Relaxed structures from a DFT study of Ni(CO)4 adsorbed on Al/Ni-terminated NiAl(110) precovered with 12.8 Al per nm²

They can include metastable forms and reference structures, such as a clean host or a free molecule. Learned potentials proposed many of the starting structures, and made any amorphous part.

A slab (Al44C4Ni33O4), relaxed in rev-vdW-DF2 with the first 32 atoms held:
85
Lattice="9.9787 0 0 -3.3262 9.408 0 0 0 25" pbc="T T F"
Ni 0 0 6
Al 2.495 0 6
Ni 4.989 0 6
Al 7.484 0 6
Al -0.832 2.352 6
Ni 1.663 2.352 6
Al 4.158 2.352 6
Ni 6.652 2.352 6
Ni -1.663 4.704 6
Al 0.832 4.704 6
Ni 3.326 4.704 6
Al 5.821 4.704 6
Al -2.495 7.056 6
Ni 0 7.056 6
Al 2.495 7.056 6
Ni 4.989 7.056 6
Al 0.832 1.176 8.037
Ni 3.326 1.176 8.037
Al 5.821 1.176 8.037
Ni 8.316 1.176 8.037
Ni 0 3.528 8.037
Al 2.495 3.528 8.037
Ni 4.989 3.528 8.037
Al 7.484 3.528 8.037
Al -0.832 5.88 8.037
Ni 1.663 5.88 8.037
Al 4.158 5.88 8.037
Ni 6.653 5.88 8.037
Ni -1.663 8.232 8.037
Al 0.832 8.232 8.037
Ni 3.326 8.232 8.037
Al 5.821 8.232 8.037
Ni 0.009 0.039 10.019
Ni 3.293 4.699 10.049
Al 5.791 4.677 10.029
Al 2.455 7.043 10.05
Ni 4.953 7.042 10.036
Al -2.49 7.088 10.022
Al -0.826 9.401 10.04
Al 7.49 0.029 10.066
Al -0.83 2.381 10.117
Ni 1.667 2.367 10.073
Al 4.171 2.358 10.062
Ni 6.674 2.358 10.074
Ni -1.662 4.739 10.074
Al 0.798 4.694 10.11
Ni -0.044 7.021 10.139
Ni 1.667 9.404 10.068
Ni 6.605 5.911 11.899
Ni 3.333 1.145 12.046
Al 0.829 1.185 12.029
Ni 3.28 8.219 12.019
Al 5.786 8.252 11.958
Al 5.827 1.167 12.097
Al 2.545 3.502 12.105
Ni 4.963 3.567 12.106
Al 7.48 3.559 12.058
Ni 1.599 5.882 12.077
Al 4.143 5.896 12.095
Ni -1.692 8.235 12.057
Al 0.801 8.235 12.135
Ni 8.293 1.214 12.211
Ni 0.058 3.578 12.314
Al -0.935 5.901 12.488
Al 6.277 5.02 14.113
Al 2.559 7.112 14.117
Al 4.402 8.95 14.146
Al 2.333 0.291 14.158
Al 4.193 2.151 14.151
Al 1.303 4.659 14.234
Al 7.021 7.938 14.236
Al -0.29 1.34 14.449
Al 6.847 2.092 14.516
Al -1.196 3.824 14.451
Al 3.832 4.696 14.709
C -1.243 5.868 14.702
Al 0.072 7.393 14.968
O 7.309 6.309 15.056
Ni -0.212 5.126 16.322
C 0.544 7.036 16.95
C 1.076 4.123 17.043
C -1.624 5.026 17.462
O 1.834 3.462 17.602
O 1.011 7.304 17.981
O 7.431 4.909 18.129

A slab (Al44C4Ni33O4), relaxed in rev-vdW-DF2 with the first 32 atoms held:
85
Lattice="9.9787 0 0 -3.3262 9.408 0 0 0 25" pbc="T T F"
Ni 0 0 6
Al 2.495 0 6
Ni 4.989 0 6
Al 7.484 0 6
Al -0.832 2.352 6
Ni 1.663 2.352 6
Al 4.158 2.352 6
Ni 6.652 2.352 6
Ni -1.663 4.704 6
Al 0.832 4.704 6
Ni 3.326 4.704 6
Al 5.821 4.704 6
Al -2.495 7.056 6
Ni 0 7.056 6
Al 2.495 7.056 6
Ni 4.989 7.056 6
Al 0.832 1.176 8.037
Ni 3.326 1.176 8.037
Al 5.821 1.176 8.037
Ni 8.316 1.176 8.037
Ni 0 3.528 8.037
Al 2.495 3.528 8.037
Ni 4.989 3.528 8.037
Al 7.484 3.528 8.037
Al -0.832 5.88 8.037
Ni 1.663 5.88 8.037
Al 4.158 5.88 8.037
Ni 6.653 5.88 8.037
Ni -1.663 8.232 8.037
Al 0.832 8.232 8.037
Ni 3.326 8.232 8.037
Al 5.821 8.232 8.037
Al -0.818 2.333 10.046
Al 0.852 4.72 10.036
Ni 3.346 4.695 10.037
Al 2.485 7.054 10.044
Al 4.163 9.397 10.039
Ni 4.993 0.008 10.083
Ni 6.667 2.349 10.086
Ni 1.694 2.351 10.068
Al 4.186 2.359 10.062
Ni -1.65 4.686 10.081
Al 5.837 4.687 10.061
Al -2.489 7.041 10.081
Ni 0 7.05 10.094
Ni 4.996 7.039 10.059
Al -0.832 9.392 10.068
Ni 6.656 9.387 10.071
Ni 8.374 1.088 12.007
Ni 0.06 3.534 11.993
Al 4.112 5.868 12.037
Al 0.852 1.175 12.11
Ni 3.335 1.205 12.069
Al 5.854 1.175 12.148
Ni 5.073 3.515 12.128
Al 2.533 3.568 12.092
Ni 6.619 5.818 12.131
Al -0.848 5.853 12.14
Ni 1.622 5.928 12.071
Ni -1.662 8.217 12.108
Ni 3.331 8.228 12.053
Al 5.822 8.184 12.122
Al 0.84 8.257 12.135
Al 7.541 3.495 12.152
Al 2.556 0.049 14.142
Al 4.011 2.272 14.099
Al -0.721 2.47 14.064
Al 0.902 4.549 14.084
Al 2.698 7.041 14.12
Al 4.032 9.337 14.14
Al 5.558 4.983 14.17
Al 7.438 6.952 14.156
Al 9.941 0.009 14.641
Al 6.746 2.416 14.615
Al 0.071 7.007 14.635
Al 3.102 4.818 15.448
C 4.583 3.492 15.561
O 6.059 3.832 15.551
Ni 3.74 3.604 17.445
C 2.149 2.773 17.582
O 1.137 2.234 17.682
C 5.049 2.548 18.088
C 3.806 5.221 18.223
O 5.933 1.869 18.365
O 3.86 6.235 18.766

A slab (Al44C4Ni33O4), relaxed in rev-vdW-DF2 with the first 32 atoms held:
85
Lattice="9.9787 0 0 -3.3262 9.408 0 0 0 25" pbc="T T F"
Ni 0 0 6
Al 2.495 0 6
Ni 4.989 0 6
Al 7.484 0 6
Al -0.832 2.352 6
Ni 1.663 2.352 6
Al 4.158 2.352 6
Ni 6.652 2.352 6
Ni -1.663 4.704 6
Al 0.832 4.704 6
Ni 3.326 4.704 6
Al 5.821 4.704 6
Al -2.495 7.056 6
Ni 0 7.056 6
Al 2.495 7.056 6
Ni 4.989 7.056 6
Al 0.832 1.176 8.037
Ni 3.326 1.176 8.037
Al 5.821 1.176 8.037
Ni 8.316 1.176 8.037
Ni 0 3.528 8.037
Al 2.495 3.528 8.037
Ni 4.989 3.528 8.037
Al 7.484 3.528 8.037
Al -0.832 5.88 8.037
Ni 1.663 5.88 8.037
Al 4.158 5.88 8.037
Ni 6.653 5.88 8.037
Ni -1.663 8.232 8.037
Al 0.832 8.232 8.037
Ni 3.326 8.232 8.037
Al 5.821 8.232 8.037
Ni 0.02 0.007 10.011
Ni 1.632 2.312 10.039
Al 4.164 2.347 10.04
Ni 3.294 4.693 10.019
Al 5.788 4.685 10.02
Al -2.458 7.086 10.009
Ni 5.004 7.115 10.034
Al -0.803 9.391 10.033
Ni 5.043 0.018 10.074
Al 7.524 0.064 10.127
Ni 6.658 2.394 10.102
Al 0.796 4.667 10.104
Ni 8.275 4.653 10.086
Ni 0.025 7.025 10.063
Al 2.49 7.045 10.065
Al 9.114 2.347 10.228
Ni 6.632 5.938 11.847
Ni 3.337 1.142 12.025
Al 2.503 3.486 11.984
Al 4.159 5.913 11.981
Ni -1.571 8.222 12.032
Al 0.818 1.109 12.05
Al 5.829 1.215 12.116
Ni 4.958 3.56 12.053
Al -0.858 5.868 12.058
Ni 1.611 5.857 12.143
Al 0.874 8.228 12.089
Al 5.824 8.244 12.115
Ni 3.33 8.253 12.056
Ni 0.012 3.525 12.39
Al 7.458 3.653 12.446
Ni 8.316 1.18 12.769
Al 2.433 0.162 14.144
Al 3.928 2.276 14.134
Al 7.169 6.549 14.083
Al 2.736 6.783 14.146
Al 4.644 4.79 14.297
Al 3.655 9.111 14.297
Al 0.116 2.161 14.427
Al 1.803 4.349 14.352
Al 0.018 7.104 14.517
Al -0.814 4.653 14.611
Al 6.501 2.271 14.687
C 7.275 4.093 14.655
Al 6.558 8.95 14.719
C 8.317 1.349 14.947
O 6.299 5.167 15.026
O 4.988 9.359 15.574
Ni 8.246 3.03 16.268
C -0.267 3.397 17.197
C 6.937 2.877 17.488
O 0.61 3.635 17.913
O 6.163 2.869 18.34

A slab (Al44C4Ni33O4), relaxed in rev-vdW-DF2 with the first 32 atoms held:
85
Lattice="9.9787 0 0 -3.3262 9.408 0 0 0 25" pbc="T T F"
Ni 0 0 6
Al 2.495 0 6
Ni 4.989 0 6
Al 7.484 0 6
Al -0.832 2.352 6
Ni 1.663 2.352 6
Al 4.158 2.352 6
Ni 6.652 2.352 6
Ni -1.663 4.704 6
Al 0.832 4.704 6
Ni 3.326 4.704 6
Al 5.821 4.704 6
Al -2.495 7.056 6
Ni 0 7.056 6
Al 2.495 7.056 6
Ni 4.989 7.056 6
Al 0.832 1.176 8.037
Ni 3.326 1.176 8.037
Al 5.821 1.176 8.037
Ni 8.316 1.176 8.037
Ni 0 3.528 8.037
Al 2.495 3.528 8.037
Ni 4.989 3.528 8.037
Al 7.484 3.528 8.037
Al -0.832 5.88 8.037
Ni 1.663 5.88 8.037
Al 4.158 5.88 8.037
Ni 6.653 5.88 8.037
Ni -1.663 8.232 8.037
Al 0.832 8.232 8.037
Ni 3.326 8.232 8.037
Al 5.821 8.232 8.037
Ni 6.672 2.343 10.037
Al 4.178 2.368 10.035
Al 5.811 4.703 10.043
Al -2.489 7.045 10.039
Al -0.818 9.389 10.046
Ni 5.02 -0.001 10.068
Al 7.512 0.007 10.062
Al -0.816 2.335 10.061
Ni 1.676 2.334 10.081
Ni -1.657 4.687 10.059
Al 0.838 4.69 10.081
Ni 3.326 4.698 10.094
Ni 0.004 7.035 10.071
Al 2.494 7.041 10.068
Ni 4.993 7.064 10.083
Ni -3.312 9.405 10.086
Ni 3.386 1.183 11.992
Al 7.438 3.516 12.038
Ni -1.605 8.145 12.008
Al 5.859 1.216 12.092
Ni 8.399 1.163 12.127
Ni -0.034 3.466 12.13
Al 2.478 3.502 12.139
Ni 4.948 3.577 12.069
Al -0.831 5.833 12.122
Ni 1.664 5.866 12.111
Al 4.166 5.906 12.135
Ni 6.657 5.877 12.052
Al 0.852 8.231 12.111
Al 5.854 8.231 12.148
Ni 3.335 8.261 12.069
Al 0.889 1.143 12.153
Al 2.607 0.12 14.064
Al 4.229 2.199 14.081
Al 6.021 4.691 14.118
Al 7.359 6.984 14.14
Al 2.556 7.107 14.144
Al 4.011 9.33 14.099
Al 8.888 2.629 14.169
Al 0.783 4.601 14.157
Al 0.095 0.062 14.617
Al 3.395 4.655 14.636
Al -0.038 7.065 14.642
Al 6.429 2.469 15.445
C 7.911 1.144 15.559
O 9.387 1.479 15.553
Ni 7.079 1.272 17.447
C 5.412 0.628 17.629
O 4.349 0.202 17.756
C 8.275 0.062 18.039
C 7.381 2.871 18.217
O 5.762 8.697 18.285
O 7.592 3.878 18.732

A slab (Al44C4Ni33O4), relaxed in rev-vdW-DF2 with the first 32 atoms held:
85
Lattice="9.9787 0 0 -3.3262 9.408 0 0 0 25" pbc="T T F"
Ni 0 0 6
Al 2.495 0 6
Ni 4.989 0 6
Al 7.484 0 6
Al -0.832 2.352 6
Ni 1.663 2.352 6
Al 4.158 2.352 6
Ni 6.652 2.352 6
Ni -1.663 4.704 6
Al 0.832 4.704 6
Ni 3.326 4.704 6
Al 5.821 4.704 6
Al -2.495 7.056 6
Ni 0 7.056 6
Al 2.495 7.056 6
Ni 4.989 7.056 6
Al 0.832 1.176 8.037
Ni 3.326 1.176 8.037
Al 5.821 1.176 8.037
Ni 8.316 1.176 8.037
Ni 0 3.528 8.037
Al 2.495 3.528 8.037
Ni 4.989 3.528 8.037
Al 7.484 3.528 8.037
Al -0.832 5.88 8.037
Ni 1.663 5.88 8.037
Al 4.158 5.88 8.037
Ni 6.653 5.88 8.037
Ni -1.663 8.232 8.037
Al 0.832 8.232 8.037
Ni 3.326 8.232 8.037
Al 5.821 8.232 8.037
Ni 6.673 2.342 10.037
Al 4.179 2.368 10.035
Al 5.812 4.702 10.043
Al -2.489 7.045 10.04
Al -0.818 9.389 10.046
Al 7.513 0.006 10.062
Al -0.815 2.335 10.061
Ni 1.676 2.334 10.081
Ni -1.656 4.687 10.059
Al 0.838 4.689 10.081
Ni 3.326 4.698 10.094
Ni 0.004 7.035 10.071
Al 2.494 7.04 10.068
Ni 4.993 7.064 10.083
Ni -3.311 9.404 10.086
Ni 1.694 9.407 10.067
Ni 3.387 1.182 11.992
Al 7.439 3.515 12.037
Ni -1.604 8.143 12.008
Al 5.86 1.215 12.091
Ni 8.4 1.163 12.126
Ni -0.033 3.465 12.131
Al 2.478 3.501 12.139
Ni 4.949 3.576 12.07
Al -0.831 5.832 12.122
Ni 1.664 5.865 12.111
Al 4.167 5.905 12.135
Ni 6.657 5.875 12.053
Al 0.853 8.23 12.11
Al 5.855 8.23 12.148
Ni 3.335 8.26 12.068
Al 0.89 1.142 12.152
Al 2.608 0.119 14.064
Al 4.231 2.198 14.081
Al 6.024 4.685 14.12
Al 7.357 6.982 14.14
Al 2.556 7.106 14.144
Al 4.013 9.327 14.095
Al 8.885 2.628 14.17
Al 0.784 4.598 14.158
Al 0.097 0.061 14.615
Al 3.396 4.655 14.635
Al -0.039 7.064 14.64
Al 6.428 2.461 15.452
C 7.912 1.139 15.555
O 9.387 1.477 15.553
Ni 7.08 1.242 17.443
C 5.405 0.619 17.629
O 4.341 0.2 17.761
C 4.918 9.393 17.999
C 7.422 2.822 18.235
O 5.703 8.583 18.218
O 7.66 3.821 18.755

A slab (Al44Ni32), relaxed in rev-vdW-DF2 with the first 32 atoms held:
76
Lattice="9.9787 0 0 -3.3262 9.408 0 0 0 25" pbc="T T F"
Ni 0 0 6
Al 2.495 0 6
Ni 4.989 0 6
Al 7.484 0 6
Al -0.832 2.352 6
Ni 1.663 2.352 6
Al 4.158 2.352 6
Ni 6.652 2.352 6
Ni -1.663 4.704 6
Al 0.832 4.704 6
Ni 3.326 4.704 6
Al 5.821 4.704 6
Al -2.495 7.056 6
Ni 0 7.056 6
Al 2.495 7.056 6
Ni 4.989 7.056 6
Al 0.832 1.176 8.037
Ni 3.326 1.176 8.037
Al 5.821 1.176 8.037
Ni 8.316 1.176 8.037
Ni 0 3.528 8.037
Al 2.495 3.528 8.037
Ni 4.989 3.528 8.037
Al 7.484 3.528 8.037
Al -0.832 5.88 8.037
Ni 1.663 5.88 8.037
Al 4.158 5.88 8.037
Ni 6.653 5.88 8.037
Ni -1.663 8.232 8.037
Al 0.832 8.232 8.037
Ni 3.326 8.232 8.037
Al 5.821 8.232 8.037
Ni 9.977 0.002 9.992
Ni 4.988 0.001 10.071
Al 7.485 0.025 10.086
Ni 1.655 2.339 10.053
Al 4.148 2.348 10.063
Al 9.121 2.337 10.082
Ni 6.64 2.352 10.072
Al 0.833 4.695 10.063
Ni 3.325 4.704 10.071
Al 5.816 4.713 10.062
Ni 8.314 4.704 10.063
Al -2.469 7.074 10.081
Ni 0.011 7.057 10.072
Al 2.503 7.062 10.063
Ni 4.995 7.07 10.052
Al -0.835 9.384 10.086
Al 0.803 1.135 12.005
Al 5.849 8.274 12.004
Ni 3.319 1.161 12.101
Al 5.798 1.167 12.123
Ni -0.014 3.502 12.089
Al 2.489 3.492 12.13
Al 7.468 3.545 12.088
Ni 4.942 3.562 12.056
Ni 1.704 5.85 12.055
Al -0.82 5.864 12.087
Al 4.159 5.918 12.13
Ni 6.66 5.908 12.08
Al 0.854 8.242 12.121
Ni 3.332 8.249 12.101
Ni 8.243 1.221 12.283
Ni -1.591 8.187 12.288
Al 0.869 4.668 14.085
Al 5.791 4.743 14.084
Al -0.286 2.09 14.25
Al 4.228 2.198 14.196
Al 2.426 7.211 14.196
Al 6.94 7.311 14.244
Al 4.569 8.941 14.25
Al 2.083 0.466 14.251
Al 6.952 2.141 14.506
Al -0.298 7.261 14.505
Al -1.657 4.692 14.634
Al 3.33 4.705 14.824
